Relaxed structures from a DFT study of these cases:
- a 2-atom Al cluster on bare tetragonal W2N(001), of the β-Mo2N type
- a single Al adatom on bare tetragonal W2N(001), of the β-Mo2N type
- a 3-atom Al cluster on bare tetragonal W2N(001), of the β-Mo2N type
- a 4-atom Al cluster on bare tetragonal W2N(001), of the β-Mo2N type
- a 5-atom Al cluster on bare tetragonal W2N(001), of the β-Mo2N type
- a 6-atom Al cluster on bare tetragonal W2N(001), of the β-Mo2N type

They can include metastable forms and reference structures, such as a clean host or a free molecule. Learned potentials proposed many of the starting structures, and made any amorphous part.

A slab (AlN32W64), relaxed in PBEsol with the first 48 atoms held:
97
Lattice="12.1025 0 0 0 12.1025 0 0 0 24.8" pbc="T T F"
W 3.026 0 2
W 9.077 0 2
W 0 3.026 2
W 6.051 3.026 2
W 3.026 6.051 2
W 9.077 6.051 2
W 0 9.077 2
W 6.051 9.077 2
N 4.538 1.513 2.143
N 10.59 1.513 2.143
N 1.513 4.538 2.143
N 7.564 4.538 2.143
N 4.538 7.564 2.143
N 10.59 7.564 2.143
N 1.513 10.59 2.143
N 7.564 10.59 2.143
W 0 0 2.286
W 6.051 0 2.286
W 3.026 3.026 2.286
W 9.077 3.026 2.286
W 0 6.051 2.286
W 6.051 6.051 2.286
W 3.026 9.077 2.286
W 9.077 9.077 2.286
W 1.513 1.513 3.96
W 7.564 1.513 3.96
W 4.538 4.538 3.96
W 10.59 4.538 3.96
W 1.513 7.564 3.96
W 7.564 7.564 3.96
W 4.538 10.59 3.96
W 10.59 10.59 3.96
N 3.026 0 4.103
N 9.077 0 4.103
N 0 3.026 4.103
N 6.051 3.026 4.103
N 3.026 6.051 4.103
N 9.077 6.051 4.103
N 0 9.077 4.103
N 6.051 9.077 4.103
W 4.538 1.513 4.246
W 10.59 1.513 4.246
W 1.513 4.538 4.246
W 7.564 4.538 4.246
W 4.538 7.564 4.246
W 10.59 7.564 4.246
W 1.513 10.59 4.246
W 7.564 10.59 4.246
W -0.001 0.009 6.135
N 1.515 1.517 6.066
N 7.571 1.506 6.07
W 3.034 3.032 6.114
W 9.086 3.025 6.135
N 4.536 4.541 6.068
N 10.594 4.541 6.066
W 6.044 6.043 6.114
W 0.007 6.06 6.114
N 1.515 7.562 6.068
N 7.559 7.562 6.065
W 3.017 9.07 6.114
W 9.068 9.078 6.135
N 4.536 10.585 6.066
N 10.582 10.597 6.07
W 6.052 12.094 6.135
W 3.026 0 6.32
W 9.077 0 6.328
W 6.062 3.015 6.318
W 12.09 3.013 6.319
W 3.025 6.051 6.329
W 9.077 6.051 6.32
W 6.064 9.089 6.319
W 12.092 9.088 6.318
W 4.54 1.505 7.968
W 10.593 1.516 7.974
W 7.572 4.537 7.968
W 1.535 4.561 8.017
W 4.516 7.542 8.016
W 10.582 7.566 7.968
W 1.511 10.598 7.968
W 7.561 10.587 7.973
W 1.491 1.489 8.063
W 7.547 1.53 8.066
W 4.53 4.547 8.102
W 10.566 4.516 8.063
W 1.522 7.555 8.101
W 7.588 7.586 8.062
W 4.561 10.613 8.063
W 10.607 10.573 8.066
N 6.071 0.001 8.346
N 12.083 -0.001 8.346
N 3.034 2.965 8.261
N 9.076 3.006 8.346
N 6.112 6.043 8.26
N 12.042 6.06 8.26
N 3.017 9.138 8.26
N 9.078 9.097 8.346
Al 3.026 6.051 9.684

A slab (AlN32W64, net moment 0.3 μB), relaxed in r2SCAN+rVV10 with the first 48 atoms held:
97
Lattice="12.1025 0 0 0 12.1025 0 0 0 24.8" pbc="T T F"
W 3.026 0 2
W 9.077 0 2
W 0 3.026 2
W 6.051 3.026 2
W 3.026 6.051 2
W 9.077 6.051 2
W 0 9.077 2
W 6.051 9.077 2
N 4.538 1.513 2.143
N 10.59 1.513 2.143
N 1.513 4.538 2.143
N 7.564 4.538 2.143
N 4.538 7.564 2.143
N 10.59 7.564 2.143
N 1.513 10.59 2.143
N 7.564 10.59 2.143
W 0 0 2.286
W 6.051 0 2.286
W 3.026 3.026 2.286
W 9.077 3.026 2.286
W 0 6.051 2.286
W 6.051 6.051 2.286
W 3.026 9.077 2.286
W 9.077 9.077 2.286
W 1.513 1.513 3.96
W 7.564 1.513 3.96
W 4.538 4.538 3.96
W 10.59 4.538 3.96
W 1.513 7.564 3.96
W 7.564 7.564 3.96
W 4.538 10.59 3.96
W 10.59 10.59 3.96
N 3.026 0 4.103
N 9.077 0 4.103
N 0 3.026 4.103
N 6.051 3.026 4.103
N 3.026 6.051 4.103
N 9.077 6.051 4.103
N 0 9.077 4.103
N 6.051 9.077 4.103
W 4.538 1.513 4.246
W 10.59 1.513 4.246
W 1.513 4.538 4.246
W 7.564 4.538 4.246
W 4.538 7.564 4.246
W 10.59 7.564 4.246
W 1.513 10.59 4.246
W 7.564 10.59 4.246
W -0.001 0.013 6.143
N 1.518 1.521 6.07
N 7.573 1.504 6.077
W 3.034 3.037 6.109
W 9.09 3.025 6.143
N 4.538 4.539 6.071
N 10.598 4.543 6.07
W 6.04 6.043 6.11
W 0.011 6.059 6.109
N 1.513 7.564 6.071
N 7.556 7.559 6.07
W 3.018 9.066 6.109
W 9.064 9.078 6.143
N 4.534 10.582 6.07
N 10.581 10.598 6.077
W 6.052 12.089 6.143
W 3.026 0 6.336
W 9.077 0 6.347
W 6.064 3.013 6.335
W 12.088 3.011 6.337
W 3.026 6.051 6.348
W 9.077 6.051 6.335
W 6.066 9.092 6.337
W 12.09 9.089 6.335
W 4.538 1.511 7.969
W 10.594 1.517 7.976
W 7.566 4.539 7.969
W 1.538 4.564 8.033
W 4.513 7.539 8.033
W 10.588 7.563 7.969
W 1.514 10.592 7.969
W 7.559 10.585 7.976
W 1.482 1.476 8.076
W 7.543 1.533 8.08
W 10.553 4.507 8.076
W 4.521 4.557 8.117
W 1.531 7.546 8.117
W 7.601 7.595 8.076
W 4.57 10.626 8.076
W 10.61 10.569 8.08
N 3.03 2.959 8.261
N 6.118 6.046 8.262
N 12.036 6.056 8.261
N 3.021 9.144 8.261
N 6.076 0.007 8.379
N 9.07 3.001 8.379
N 9.084 9.102 8.379
N 12.077 12.096 8.379
Al 3.026 6.051 9.717

A slab (AlN32W64), relaxed in RPBE with the first 48 atoms held:
97
Lattice="12.1025 0 0 0 12.1025 0 0 0 24.8" pbc="T T F"
W 3.026 0 2
W 9.077 0 2
W 0 3.026 2
W 6.051 3.026 2
W 3.026 6.051 2
W 9.077 6.051 2
W 0 9.077 2
W 6.051 9.077 2
N 4.538 1.513 2.143
N 10.59 1.513 2.143
N 1.513 4.538 2.143
N 7.564 4.538 2.143
N 4.538 7.564 2.143
N 10.59 7.564 2.143
N 1.513 10.59 2.143
N 7.564 10.59 2.143
W 0 0 2.286
W 6.051 0 2.286
W 3.026 3.026 2.286
W 9.077 3.026 2.286
W 0 6.051 2.286
W 6.051 6.051 2.286
W 3.026 9.077 2.286
W 9.077 9.077 2.286
W 1.513 1.513 3.96
W 7.564 1.513 3.96
W 4.538 4.538 3.96
W 10.59 4.538 3.96
W 1.513 7.564 3.96
W 7.564 7.564 3.96
W 4.538 10.59 3.96
W 10.59 10.59 3.96
N 3.026 0 4.103
N 9.077 0 4.103
N 0 3.026 4.103
N 6.051 3.026 4.103
N 3.026 6.051 4.103
N 9.077 6.051 4.103
N 0 9.077 4.103
N 6.051 9.077 4.103
W 4.538 1.513 4.246
W 10.59 1.513 4.246
W 1.513 4.538 4.246
W 7.564 4.538 4.246
W 4.538 7.564 4.246
W 10.59 7.564 4.246
W 1.513 10.59 4.246
W 7.564 10.59 4.246
N 1.517 1.518 6.13
N 7.57 1.507 6.135
N 4.537 4.54 6.132
N 10.595 4.542 6.13
N 1.514 7.563 6.131
N 7.559 7.56 6.13
N 4.535 10.585 6.13
N 10.584 10.596 6.135
W 0.001 0.007 6.213
W 3.037 3.037 6.2
W 9.084 3.027 6.213
W 6.04 6.04 6.2
W 0.011 6.062 6.2
W 3.015 9.066 6.2
W 9.07 9.076 6.213
W 6.05 12.096 6.213
W 3.026 0 6.407
W 9.077 0 6.414
W 6.062 3.014 6.408
W 12.092 3.015 6.403
W 3.026 6.051 6.425
W 9.077 6.051 6.407
W 6.062 9.088 6.403
W 12.091 9.088 6.408
W 4.544 1.506 8.085
W 10.596 1.519 8.086
W 7.572 4.533 8.085
W 1.535 4.561 8.143
W 4.516 7.542 8.143
W 10.582 7.569 8.085
W 1.508 10.597 8.085
W 7.558 10.584 8.085
W 1.488 1.489 8.169
W 7.551 1.526 8.173
W 10.565 4.513 8.168
W 4.522 4.555 8.217
W 1.529 7.548 8.217
W 7.588 7.589 8.168
W 4.564 10.614 8.168
W 10.603 10.576 8.173
N 3.033 2.961 8.408
N 6.116 6.044 8.408
N 12.038 6.058 8.408
N 3.019 9.142 8.408
N 6.074 0 8.506
N 12.08 0 8.506
N 9.077 3.003 8.506
N 9.077 9.099 8.506
Al 3.026 6.051 9.884

A slab (Al2N32W64), relaxed in PBEsol with the first 48 atoms held:
98
Lattice="12.1025 0 0 0 12.1025 0 0 0 24.8" pbc="T T F"
W 3.026 0 2
W 9.077 0 2
W 0 3.026 2
W 6.051 3.026 2
W 3.026 6.051 2
W 9.077 6.051 2
W 0 9.077 2
W 6.051 9.077 2
N 4.538 1.513 2.143
N 10.59 1.513 2.143
N 1.513 4.538 2.143
N 7.564 4.538 2.143
N 4.538 7.564 2.143
N 10.59 7.564 2.143
N 1.513 10.59 2.143
N 7.564 10.59 2.143
W 0 0 2.286
W 6.051 0 2.286
W 3.026 3.026 2.286
W 9.077 3.026 2.286
W 0 6.051 2.286
W 6.051 6.051 2.286
W 3.026 9.077 2.286
W 9.077 9.077 2.286
W 1.513 1.513 3.96
W 7.564 1.513 3.96
W 4.538 4.538 3.96
W 10.59 4.538 3.96
W 1.513 7.564 3.96
W 7.564 7.564 3.96
W 4.538 10.59 3.96
W 10.59 10.59 3.96
N 3.026 0 4.103
N 9.077 0 4.103
N 0 3.026 4.103
N 6.051 3.026 4.103
N 3.026 6.051 4.103
N 9.077 6.051 4.103
N 0 9.077 4.103
N 6.051 9.077 4.103
W 4.538 1.513 4.246
W 10.59 1.513 4.246
W 1.513 4.538 4.246
W 7.564 4.538 4.246
W 4.538 7.564 4.246
W 10.59 7.564 4.246
W 1.513 10.59 4.246
W 7.564 10.59 4.246
W 3.03 9.076 5.937
W 0.002 0.004 6.134
N 1.516 1.513 6.067
N 7.567 1.504 6.075
W 3.035 3.036 6.128
W 9.086 3.017 6.127
N 4.536 4.538 6.066
N 10.599 4.544 6.073
W 6.06 6.019 6.102
W 0.012 6.05 6.147
N 1.527 7.579 6.083
N 7.555 7.566 6.061
W 9.071 9.081 6.135
N 4.532 10.585 6.081
N 10.584 10.596 6.07
W 6.04 12.086 6.161
W 3.049 0.016 6.331
W 9.078 0.002 6.33
W 6.052 3.016 6.321
W 12.092 3.013 6.326
W 2.979 6.028 6.327
W 9.07 6.055 6.315
W 6.091 9.129 6.316
W 12.081 9.073 6.315
N 3.029 9.076 7.941
W 4.54 1.534 7.983
W 10.591 1.524 7.975
W 7.584 4.532 7.969
W 1.558 4.552 8.039
W 4.557 7.569 7.968
W 10.552 7.579 7.968
W 1.529 10.573 7.989
W 7.584 10.589 7.983
W 1.478 1.479 8.06
W 7.546 1.53 8.069
W 10.539 4.524 8.066
W 4.512 4.593 8.104
W 1.372 7.482 8.12
W 7.573 7.585 8.054
W 10.614 10.589 8.062
W 4.61 10.666 8.116
N 12.083 0.002 8.347
N 3.035 2.977 8.28
N 9.072 2.995 8.347
N 6.131 6.024 8.253
N 11.985 6.008 8.328
N 9.077 9.098 8.349
N 6.094 0.03 8.394
Al 3.048 6.157 9.688
Al 3.046 9.041 9.894

A slab (Al2N32W64, net moment 0.2 μB), relaxed in r2SCAN+rVV10 with the first 48 atoms held:
98
Lattice="12.1025 0 0 0 12.1025 0 0 0 24.8" pbc="T T F"
W 3.026 0 2
W 9.077 0 2
W 0 3.026 2
W 6.051 3.026 2
W 3.026 6.051 2
W 9.077 6.051 2
W 0 9.077 2
W 6.051 9.077 2
N 4.538 1.513 2.143
N 10.59 1.513 2.143
N 1.513 4.538 2.143
N 7.564 4.538 2.143
N 4.538 7.564 2.143
N 10.59 7.564 2.143
N 1.513 10.59 2.143
N 7.564 10.59 2.143
W 0 0 2.286
W 6.051 0 2.286
W 3.026 3.026 2.286
W 9.077 3.026 2.286
W 0 6.051 2.286
W 6.051 6.051 2.286
W 3.026 9.077 2.286
W 9.077 9.077 2.286
W 1.513 1.513 3.96
W 7.564 1.513 3.96
W 4.538 4.538 3.96
W 10.59 4.538 3.96
W 1.513 7.564 3.96
W 7.564 7.564 3.96
W 4.538 10.59 3.96
W 10.59 10.59 3.96
N 3.026 0 4.103
N 9.077 0 4.103
N 0 3.026 4.103
N 6.051 3.026 4.103
N 3.026 6.051 4.103
N 9.077 6.051 4.103
N 0 9.077 4.103
N 6.051 9.077 4.103
W 4.538 1.513 4.246
W 10.59 1.513 4.246
W 1.513 4.538 4.246
W 7.564 4.538 4.246
W 4.538 7.564 4.246
W 10.59 7.564 4.246
W 1.513 10.59 4.246
W 7.564 10.59 4.246
W 3.029 9.075 5.912
W 0.002 0.007 6.14
N 1.517 1.516 6.072
N 7.567 1.502 6.081
W 3.035 3.038 6.123
W 9.088 3.015 6.131
N 4.538 4.536 6.068
N 10.603 4.548 6.08
W 6.063 6.013 6.091
N 1.534 7.588 6.095
N 7.551 7.562 6.064
W 9.069 9.081 6.141
N 4.525 10.576 6.093
N 10.581 10.596 6.075
W 0.015 6.053 6.155
W 6.04 12.084 6.17
W 3.054 0.019 6.35
W 9.081 0.004 6.349
W 6.051 3.013 6.338
W 12.088 3.011 6.346
W 2.965 6.016 6.346
W 9.07 6.056 6.329
W 6.102 9.144 6.333
W 12.077 9.071 6.333
N 3.034 9.073 7.922
W 4.536 1.538 7.987
W 10.591 1.528 7.979
W 7.588 4.533 7.97
W 4.56 7.566 7.969
W 10.552 7.582 7.973
W 1.537 10.568 7.99
W 7.585 10.588 7.99
W 1.467 1.467 8.073
W 7.54 1.536 8.082
W 10.527 4.524 8.078
W 1.572 4.552 8.055
W 4.504 4.606 8.118
W 1.356 7.467 8.138
W 7.574 7.594 8.065
W 10.622 10.589 8.075
W 4.621 10.681 8.136
N 3.033 2.97 8.287
N 6.14 6.02 8.25
N 6.104 0.038 8.43
N 9.069 2.987 8.375
N 11.967 5.993 8.355
N 9.081 9.104 8.377
N 12.078 12.101 8.377
Al 3.056 6.171 9.712
Al 3.059 9.035 9.867

A slab (Al2N32W64), relaxed in RPBE with the first 48 atoms held:
98
Lattice="12.1025 0 0 0 12.1025 0 0 0 24.8" pbc="T T F"
W 3.026 0 2
W 9.077 0 2
W 0 3.026 2
W 6.051 3.026 2
W 3.026 6.051 2
W 9.077 6.051 2
W 0 9.077 2
W 6.051 9.077 2
N 4.538 1.513 2.143
N 10.59 1.513 2.143
N 1.513 4.538 2.143
N 7.564 4.538 2.143
N 4.538 7.564 2.143
N 10.59 7.564 2.143
N 1.513 10.59 2.143
N 7.564 10.59 2.143
W 0 0 2.286
W 6.051 0 2.286
W 3.026 3.026 2.286
W 9.077 3.026 2.286
W 0 6.051 2.286
W 6.051 6.051 2.286
W 3.026 9.077 2.286
W 9.077 9.077 2.286
W 1.513 1.513 3.96
W 7.564 1.513 3.96
W 4.538 4.538 3.96
W 10.59 4.538 3.96
W 1.513 7.564 3.96
W 7.564 7.564 3.96
W 4.538 10.59 3.96
W 10.59 10.59 3.96
N 3.026 0 4.103
N 9.077 0 4.103
N 0 3.026 4.103
N 6.051 3.026 4.103
N 3.026 6.051 4.103
N 9.077 6.051 4.103
N 0 9.077 4.103
N 6.051 9.077 4.103
W 4.538 1.513 4.246
W 10.59 1.513 4.246
W 1.513 4.538 4.246
W 7.564 4.538 4.246
W 4.538 7.564 4.246
W 10.59 7.564 4.246
W 1.513 10.59 4.246
W 7.564 10.59 4.246
W 3.028 9.074 6.013
N 1.518 1.515 6.132
N 7.563 1.504 6.141
N 4.538 4.536 6.128
N 10.598 4.544 6.14
N 1.522 7.576 6.142
N 7.557 7.563 6.124
N 4.53 10.583 6.145
N 10.584 10.596 6.134
W 0.005 0.001 6.21
W 3.037 3.039 6.216
W 9.083 3.019 6.206
W 6.055 6.019 6.184
W 0.014 6.052 6.231
W 9.075 9.078 6.212
W 6.038 12.087 6.239
W 3.046 0.013 6.422
W 9.079 0.003 6.418
W 6.052 3.014 6.413
W 12.091 3.012 6.413
W 2.985 6.027 6.413
W 9.072 6.053 6.4
W 6.088 9.123 6.401
W 12.084 9.075 6.402
W 4.542 1.529 8.099
W 10.592 1.525 8.088
W 7.586 4.529 8.084
W 4.555 7.56 8.09
W 10.559 7.579 8.081
N 3.027 9.072 8.055
W 1.524 10.579 8.108
W 7.58 10.587 8.094
W 1.476 1.483 8.167
W 7.551 1.529 8.178
W 10.543 4.518 8.173
W 1.559 4.561 8.161
W 4.503 4.599 8.221
W 1.397 7.48 8.23
W 7.575 7.59 8.158
W 10.611 10.588 8.168
W 4.614 10.663 8.228
N 3.033 2.971 8.431
N 6.137 6.025 8.397
N 12.079 0.004 8.506
N 9.074 2.992 8.515
N 11.985 6.011 8.475
N 9.077 9.1 8.507
N 6.099 0.029 8.554
Al 3.058 6.158 9.896
Al 3.055 9.057 10.055

A slab (Al3N32W64), relaxed in PBEsol with the first 48 atoms held:
99
Lattice="12.1025 0 0 0 12.1025 0 0 0 24.8" pbc="T T F"
W 3.026 0 2
W 9.077 0 2
W 0 3.026 2
W 6.051 3.026 2
W 3.026 6.051 2
W 9.077 6.051 2
W 0 9.077 2
W 6.051 9.077 2
N 4.538 1.513 2.143
N 10.59 1.513 2.143
N 1.513 4.538 2.143
N 7.564 4.538 2.143
N 4.538 7.564 2.143
N 10.59 7.564 2.143
N 1.513 10.59 2.143
N 7.564 10.59 2.143
W 0 0 2.286
W 6.051 0 2.286
W 3.026 3.026 2.286
W 9.077 3.026 2.286
W 0 6.051 2.286
W 6.051 6.051 2.286
W 3.026 9.077 2.286
W 9.077 9.077 2.286
W 1.513 1.513 3.96
W 7.564 1.513 3.96
W 4.538 4.538 3.96
W 10.59 4.538 3.96
W 1.513 7.564 3.96
W 7.564 7.564 3.96
W 4.538 10.59 3.96
W 10.59 10.59 3.96
N 3.026 0 4.103
N 9.077 0 4.103
N 0 3.026 4.103
N 6.051 3.026 4.103
N 3.026 6.051 4.103
N 9.077 6.051 4.103
N 0 9.077 4.103
N 6.051 9.077 4.103
W 4.538 1.513 4.246
W 10.59 1.513 4.246
W 1.513 4.538 4.246
W 7.564 4.538 4.246
W 4.538 7.564 4.246
W 10.59 7.564 4.246
W 1.513 10.59 4.246
W 7.564 10.59 4.246
W 0.008 12.095 5.919
N 1.498 1.501 6.085
N 7.558 1.516 6.067
W 9.076 3.026 6.131
N 4.54 4.523 6.071
N 10.587 4.545 6.067
W 6.068 6.034 6.124
W 0.003 6.072 6.139
N 1.511 7.572 6.062
N 7.579 7.562 6.071
W 3.05 9.052 6.061
N 4.531 10.591 6.062
N 10.602 10.605 6.085
W 6.03 12.099 6.139
W 3.027 3.005 6.154
W 9.098 9.076 6.154
W 3.076 0.072 6.313
W 0.014 3.049 6.317
W 6.064 3.036 6.328
W 3.021 6.045 6.309
W 9.067 6.038 6.328
W 12.03 9.027 6.313
W 6.058 9.081 6.309
W 9.054 12.089 6.316
N 12.099 0.004 7.934
W 4.528 1.481 8.046
W 10.607 1.495 7.981
W 7.562 4.54 7.972
W 1.51 4.572 7.975
W 4.555 7.547 7.955
W 10.622 7.575 8.046
W 1.533 10.569 7.957
W 7.531 10.593 7.975
W 7.612 1.528 8.056
W 1.619 1.641 8.126
W 10.574 4.491 8.056
W 4.539 4.598 8.061
W 1.451 7.571 8.099
W 7.504 7.564 8.061
W 10.461 10.484 8.126
W 4.532 10.652 8.099
N 3.111 8.992 8.161
N 6.106 0.017 8.308
N 3.081 3.136 8.343
N 12.086 5.996 8.307
N 8.966 9.022 8.342
N 9.063 3.039 8.357
N 6.073 6.029 8.361
Al 0.05 9.173 9.683
Al 2.929 12.052 9.683
Al 0.022 12.08 9.882

A slab (Al3N32W64), relaxed in PBEsol with the first 48 atoms held:
99
Lattice="12.1025 0 0 0 12.1025 0 0 0 24.8" pbc="T T F"
W 3.026 0 2
W 9.077 0 2
W 0 3.026 2
W 6.051 3.026 2
W 3.026 6.051 2
W 9.077 6.051 2
W 0 9.077 2
W 6.051 9.077 2
N 4.538 1.513 2.143
N 10.59 1.513 2.143
N 1.513 4.538 2.143
N 7.564 4.538 2.143
N 4.538 7.564 2.143
N 10.59 7.564 2.143
N 1.513 10.59 2.143
N 7.564 10.59 2.143
W 0 0 2.286
W 6.051 0 2.286
W 3.026 3.026 2.286
W 9.077 3.026 2.286
W 0 6.051 2.286
W 6.051 6.051 2.286
W 3.026 9.077 2.286
W 9.077 9.077 2.286
W 1.513 1.513 3.96
W 7.564 1.513 3.96
W 4.538 4.538 3.96
W 10.59 4.538 3.96
W 1.513 7.564 3.96
W 7.564 7.564 3.96
W 4.538 10.59 3.96
W 10.59 10.59 3.96
N 3.026 0 4.103
N 9.077 0 4.103
N 0 3.026 4.103
N 6.051 3.026 4.103
N 3.026 6.051 4.103
N 9.077 6.051 4.103
N 0 9.077 4.103
N 6.051 9.077 4.103
W 4.538 1.513 4.246
W 10.59 1.513 4.246
W 1.513 4.538 4.246
W 7.564 4.538 4.246
W 4.538 7.564 4.246
W 10.59 7.564 4.246
W 1.513 10.59 4.246
W 7.564 10.59 4.246
W 9.077 9.077 5.925
W 6.014 0.006 6.12
N 1.506 1.508 6.071
N 7.554 1.515 6.062
W 3.026 3.026 6.122
W 9.077 3.026 6.126
N 4.546 4.543 6.071
N 10.599 4.536 6.062
W 0.037 6.045 6.12
N 1.514 7.569 6.067
N 7.581 7.575 6.083
W 3.026 9.077 6.092
N 4.537 10.584 6.067
N 10.573 10.578 6.083
W 6.058 6.062 6.151
W 12.096 12.092 6.151
W 3.032 0.013 6.321
W 9.115 0.05 6.301
W 0.004 3.037 6.319
W 6.047 3.015 6.319
W 3.019 6.038 6.321
W 9.039 6.001 6.301
W 6.023 9.026 6.327
W 0.028 9.128 6.327
N 9.077 9.077 7.945
W 4.521 1.531 7.971
W 10.573 1.554 7.972
W 1.531 4.52 7.971
W 7.58 4.497 7.972
W 4.54 7.62 8.037
W 10.564 7.564 7.976
W 1.511 10.534 8.037
W 7.59 10.589 7.976
W 1.538 1.54 8.062
W 7.592 1.5 8.051
W 4.514 4.512 8.062
W 10.562 4.552 8.051
W 7.453 7.41 8.122
W 1.409 7.546 8.104
W 4.643 10.609 8.105
W 10.701 10.744 8.122
N 3.026 9.077 8.204
N 0.046 0.127 8.343
N 6.042 0.092 8.294
N 6.006 5.925 8.343
N 0.009 5.96 8.294
N 3.026 3.026 8.366
N 9.077 3.026 8.352
Al 6.161 9.096 9.694
Al 11.993 9.058 9.694
Al 9.077 9.076 9.886

A slab (Al3N32W64, net moment 0.2 μB), relaxed in r2SCAN+rVV10 with the first 48 atoms held:
99
Lattice="12.1025 0 0 0 12.1025 0 0 0 24.8" pbc="T T F"
W 3.026 0 2
W 9.077 0 2
W 0 3.026 2
W 6.051 3.026 2
W 3.026 6.051 2
W 9.077 6.051 2
W 0 9.077 2
W 6.051 9.077 2
N 4.538 1.513 2.143
N 10.59 1.513 2.143
N 1.513 4.538 2.143
N 7.564 4.538 2.143
N 4.538 7.564 2.143
N 10.59 7.564 2.143
N 1.513 10.59 2.143
N 7.564 10.59 2.143
W 0 0 2.286
W 6.051 0 2.286
W 3.026 3.026 2.286
W 9.077 3.026 2.286
W 0 6.051 2.286
W 6.051 6.051 2.286
W 3.026 9.077 2.286
W 9.077 9.077 2.286
W 1.513 1.513 3.96
W 7.564 1.513 3.96
W 4.538 4.538 3.96
W 10.59 4.538 3.96
W 1.513 7.564 3.96
W 7.564 7.564 3.96
W 4.538 10.59 3.96
W 10.59 10.59 3.96
N 3.026 0 4.103
N 9.077 0 4.103
N 0 3.026 4.103
N 6.051 3.026 4.103
N 3.026 6.051 4.103
N 9.077 6.051 4.103
N 0 9.077 4.103
N 6.051 9.077 4.103
W 4.538 1.513 4.246
W 10.59 1.513 4.246
W 1.513 4.538 4.246
W 7.564 4.538 4.246
W 4.538 7.564 4.246
W 10.59 7.564 4.246
W 1.513 10.59 4.246
W 7.564 10.59 4.246
W 0.009 12.094 5.904
W 3.044 9.059 6.013
N 1.492 1.494 6.095
N 7.553 1.514 6.074
W 9.076 3.027 6.134
N 4.538 4.52 6.078
N 10.589 4.55 6.074
W 6.071 6.032 6.134
N 1.519 7.577 6.071
N 7.583 7.564 6.078
N 4.525 10.584 6.07
N 10.609 10.611 6.095
W 3.022 3.002 6.161
W 0.002 6.081 6.152
W 9.101 9.08 6.161
W 6.022 12.1 6.152
W 3.098 0.092 6.337
W 0.009 3.045 6.334
W 6.069 3.044 6.348
W 3.015 6.04 6.323
W 9.058 6.033 6.348
W 12.012 9.006 6.336
W 6.062 9.087 6.323
W 9.057 12.094 6.334
N 12.101 0.002 7.925
W 4.535 7.568 7.948
W 10.611 1.491 7.989
W 7.561 4.542 7.979
W 1.513 4.568 7.98
W 1.551 10.552 7.958
W 7.535 10.59 7.98
W 4.524 1.49 8.064
W 7.62 1.53 8.069
W 1.63 1.649 8.143
W 10.572 4.481 8.069
W 4.535 4.621 8.074
W 1.412 7.526 8.12
W 7.482 7.566 8.074
W 10.611 7.579 8.063
N 3.097 9.005 8.104
W 10.453 10.472 8.142
W 4.576 10.69 8.12
N 6.13 0.039 8.346
N 12.062 5.972 8.346
N 9.06 3.041 8.386
N 3.093 3.153 8.368
N 6.066 6.036 8.389
N 8.95 9.01 8.368
Al 0.064 9.178 9.696
Al 2.925 12.038 9.697
Al 0.039 12.062 9.86

A slab (Al3N32W64), relaxed in RPBE with the first 48 atoms held:
99
Lattice="12.1025 0 0 0 12.1025 0 0 0 24.8" pbc="T T F"
W 3.026 0 2
W 9.077 0 2
W 0 3.026 2
W 6.051 3.026 2
W 3.026 6.051 2
W 9.077 6.051 2
W 0 9.077 2
W 6.051 9.077 2
N 4.538 1.513 2.143
N 10.59 1.513 2.143
N 1.513 4.538 2.143
N 7.564 4.538 2.143
N 4.538 7.564 2.143
N 10.59 7.564 2.143
N 1.513 10.59 2.143
N 7.564 10.59 2.143
W 0 0 2.286
W 6.051 0 2.286
W 3.026 3.026 2.286
W 9.077 3.026 2.286
W 0 6.051 2.286
W 6.051 6.051 2.286
W 3.026 9.077 2.286
W 9.077 9.077 2.286
W 1.513 1.513 3.96
W 7.564 1.513 3.96
W 4.538 4.538 3.96
W 10.59 4.538 3.96
W 1.513 7.564 3.96
W 7.564 7.564 3.96
W 4.538 10.59 3.96
W 10.59 10.59 3.96
N 3.026 0 4.103
N 9.077 0 4.103
N 0 3.026 4.103
N 6.051 3.026 4.103
N 3.026 6.051 4.103
N 9.077 6.051 4.103
N 0 9.077 4.103
N 6.051 9.077 4.103
W 4.538 1.513 4.246
W 10.59 1.513 4.246
W 1.513 4.538 4.246
W 7.564 4.538 4.246
W 4.538 7.564 4.246
W 10.59 7.564 4.246
W 1.513 10.59 4.246
W 7.564 10.59 4.246
W 0.008 12.094 5.985
N 1.498 1.502 6.147
N 7.558 1.513 6.132
N 4.538 4.524 6.137
N 10.59 4.545 6.132
N 1.515 7.569 6.122
N 7.578 7.564 6.136
W 3.045 9.057 6.135
N 4.534 10.588 6.122
N 10.601 10.605 6.147
W 3.027 3.004 6.238
W 9.082 3.021 6.204
W 6.064 6.038 6.199
W 0.007 6.073 6.226
W 9.099 9.076 6.237
W 6.03 12.096 6.226
W 3.077 0.067 6.395
W 0.016 3.049 6.404
W 6.064 3.033 6.413
W 3.02 6.041 6.396
W 9.069 6.039 6.413
W 12.036 9.025 6.395
W 6.062 9.083 6.396
W 9.054 12.087 6.404
N -0.001 0 8.047
W 10.605 1.498 8.095
W 7.562 4.54 8.083
W 1.509 4.566 8.09
W 4.56 7.542 8.065
W 1.533 10.57 8.079
W 7.537 10.593 8.089
W 4.522 1.478 8.164
W 7.609 1.533 8.161
W 1.625 1.621 8.238
W 10.569 4.494 8.161
W 4.547 4.595 8.168
W 1.44 7.579 8.212
W 7.508 7.555 8.167
W 10.625 7.581 8.164
W 10.481 10.478 8.238
W 4.524 10.663 8.212
N 3.114 8.989 8.282
N 6.113 0.02 8.459
N 9.061 3.042 8.518
N 3.083 3.137 8.493
N 6.078 6.024 8.53
N 12.083 5.989 8.459
N 8.965 9.02 8.492
Al 0.067 9.178 9.886
Al 2.924 12.035 9.887
Al 0.004 12.099 10.045
